Relaxed structures from a DFT study of BC adsorbed on Al/Rh-terminated RhAl(110)

They can include metastable forms and reference structures, such as a clean host or a free molecule. Learned potentials proposed many of the starting structures, and made any amorphous part.

A slab (Al32BCRh32), relaxed in rev-vdW-DF2 with the first 32 atoms held:
66
Lattice="10.3569 0 0 -3.4523 9.7646 0 0 0 20" pbc="T T F"
Rh 0.863 1.221 6
Al 3.452 1.221 6
Rh 6.042 1.221 6
Al 8.631 1.221 6
Al 0 3.662 6
Rh 2.589 3.662 6
Al 5.178 3.662 6
Rh 7.768 3.662 6
Rh -0.863 6.103 6
Al 1.726 6.103 6
Rh 4.315 6.103 6
Al 6.905 6.103 6
Al -1.726 8.544 6
Rh 0.863 8.544 6
Al 3.452 8.544 6
Rh 6.042 8.544 6
Al 0 0 8.114
Rh 2.589 0 8.114
Al 5.178 0 8.114
Rh 7.768 0 8.114
Rh -0.863 2.441 8.114
Al 1.726 2.441 8.114
Rh 4.315 2.441 8.114
Al 6.905 2.441 8.114
Al -1.726 4.882 8.114
Rh 0.863 4.882 8.114
Al 3.452 4.882 8.114
Rh 6.042 4.882 8.114
Rh -2.589 7.324 8.114
Al 0 7.324 8.114
Rh 2.589 7.324 8.114
Al 5.179 7.324 8.114
Rh 0.853 1.228 10.191
Al 3.453 1.216 10.241
Rh 6.046 1.225 10.197
Rh 2.591 3.66 10.187
Rh 7.77 3.66 10.229
Rh -0.866 6.097 10.197
Al 1.73 6.109 10.236
Rh 4.319 6.1 10.176
Al -1.721 8.545 10.241
Rh 0.863 8.544 10.178
Al 3.447 8.538 10.236
Rh 6.044 8.543 10.187
Al 8.64 1.217 10.253
Al 0.007 3.655 10.253
Al 5.175 3.668 10.259
Al 6.897 6.104 10.259
Rh 0.894 4.889 12.239
Rh 2.587 7.325 12.243
Rh 4.319 9.733 12.239
Rh -0.858 9.761 12.244
Rh -0.791 2.39 12.323
Rh 4.296 2.436 12.252
Rh 5.937 4.956 12.326
Rh -2.591 7.344 12.252
Al 6.827 2.314 12.424
Al 1.748 2.418 12.428
Al 3.429 4.904 12.448
Al -1.632 4.998 12.424
Al 5.15 7.339 12.448
Al 0.022 7.351 12.45
Al 1.708 9.735 12.45
Al -3.424 9.752 12.428
C 8.305 3.282 13.569
B 7.143 4.104 13.693

A slab (Al32BCRh32), relaxed in rev-vdW-DF2 with the first 32 atoms held:
66
Lattice="10.3569 0 0 -3.4523 9.7646 0 0 0 20" pbc="T T F"
Rh 0.863 1.221 6
Al 3.452 1.221 6
Rh 6.042 1.221 6
Al 8.631 1.221 6
Al 0 3.662 6
Rh 2.589 3.662 6
Al 5.178 3.662 6
Rh 7.768 3.662 6
Rh -0.863 6.103 6
Al 1.726 6.103 6
Rh 4.315 6.103 6
Al 6.905 6.103 6
Al -1.726 8.544 6
Rh 0.863 8.544 6
Al 3.452 8.544 6
Rh 6.042 8.544 6
Al 0 0 8.114
Rh 2.589 0 8.114
Al 5.178 0 8.114
Rh 7.768 0 8.114
Rh -0.863 2.441 8.114
Al 1.726 2.441 8.114
Rh 4.315 2.441 8.114
Al 6.905 2.441 8.114
Al -1.726 4.882 8.114
Rh 0.863 4.882 8.114
Al 3.452 4.882 8.114
Rh 6.042 4.882 8.114
Rh -2.589 7.324 8.114
Al 0 7.324 8.114
Rh 2.589 7.324 8.114
Al 5.179 7.324 8.114
Rh 0.873 1.217 10.171
Al 3.451 1.207 10.22
Rh 6.057 1.218 10.209
Al 8.64 1.203 10.239
Rh 7.792 3.646 10.235
Al 0.014 3.681 10.207
Rh 2.578 3.676 10.172
Al 5.171 3.675 10.233
Rh -0.864 6.094 10.197
Rh 4.301 6.115 10.185
Al 6.911 6.088 10.248
Al -1.722 8.531 10.248
Rh 0.875 8.544 10.191
Rh 6.024 8.539 10.21
Al 1.722 6.12 10.254
Al 3.453 8.553 10.257
Rh -0.732 2.376 12.229
Rh 4.237 2.439 12.215
Rh 0.835 4.881 12.237
Rh -0.838 9.746 12.245
Rh 5.938 4.966 12.251
Rh 7.783 7.266 12.258
Rh 2.61 7.369 12.268
Rh 7.867 0.095 12.386
Al 1.746 2.404 12.408
Al 6.684 2.524 12.38
Al 3.397 4.895 12.412
Al 0.003 7.322 12.438
Al 5.206 0.029 12.481
Al 5.177 7.391 12.482
Al -3.372 9.694 12.45
Al 8.562 4.812 12.693
B 8.203 1.659 13.709
C 8.201 3.12 13.7

A slab (Al32BCRh32), relaxed in rev-vdW-DF2 with the first 32 atoms held:
66
Lattice="10.3569 0 0 -3.4523 9.7646 0 0 0 20" pbc="T T F"
Rh 0.863 1.221 6
Al 3.452 1.221 6
Rh 6.042 1.221 6
Al 8.631 1.221 6
Al 0 3.662 6
Rh 2.589 3.662 6
Al 5.178 3.662 6
Rh 7.768 3.662 6
Rh -0.863 6.103 6
Al 1.726 6.103 6
Rh 4.315 6.103 6
Al 6.905 6.103 6
Al -1.726 8.544 6
Rh 0.863 8.544 6
Al 3.452 8.544 6
Rh 6.042 8.544 6
Al 0 0 8.114
Rh 2.589 0 8.114
Al 5.178 0 8.114
Rh 7.768 0 8.114
Rh -0.863 2.441 8.114
Al 1.726 2.441 8.114
Rh 4.315 2.441 8.114
Al 6.905 2.441 8.114
Al -1.726 4.882 8.114
Rh 0.863 4.882 8.114
Al 3.452 4.882 8.114
Rh 6.042 4.882 8.114
Rh -2.589 7.324 8.114
Al 0 7.324 8.114
Rh 2.589 7.324 8.114
Al 5.179 7.324 8.114
Rh 0.875 1.206 10.172
Al 3.438 1.201 10.207
Rh 6.018 1.236 10.235
Al 8.638 1.208 10.233
Al 0.001 3.675 10.22
Rh 2.58 3.665 10.171
Al 5.169 3.68 10.238
Rh 7.753 3.664 10.209
Rh -0.874 6.103 10.191
Al 1.722 6.116 10.248
Rh 4.333 6.108 10.21
Rh 6.056 8.532 10.185
Rh 0.865 8.553 10.197
Al 3.446 8.559 10.248
Al 6.904 6.094 10.257
Al -1.722 8.527 10.254
Rh 2.617 0.001 12.237
Rh -0.785 2.443 12.215
Rh 4.184 2.507 12.229
Rh 0.838 4.901 12.245
Rh 7.747 7.279 12.268
Rh 2.574 7.381 12.258
Rh 4.419 9.681 12.251
Al 7.125 2.358 12.379
Al 1.707 2.479 12.408
Rh 5.943 4.787 12.385
Al -0.003 7.325 12.439
Al -3.397 9.752 12.413
Al 8.603 4.854 12.481
Al 3.371 4.953 12.451
Al 5.179 7.256 12.482
Al 5.247 0.07 12.693
C 5.609 1.762 13.7
B 5.607 3.223 13.709
